Relaxed structures: Na4BaS2I2

In Na4BaS2I2, every I atom was replaced by Cl or Br. Each began in the structure of Na4BaS2I2, and the atoms and the lattice relaxed within its symmetry.

Na4BaS2Br2 (P4/mmm), held on the lattice of Na4BaS2I2, relaxed in PBEsol (VASP):
{"group": "P4/mmm", "cell": {"a": 5.093, "c": 11.67}, "sites": [["Ba", "1d", 0.5, 0.5, 0.5], ["Br", "1a", 0, 0, 0], ["Br", "1b", 0, 0, 0.5], ["Na", "4i", 0, 0.5, 0.1674], ["S", "2h", 0.5, 0.5, 0.2408]]}
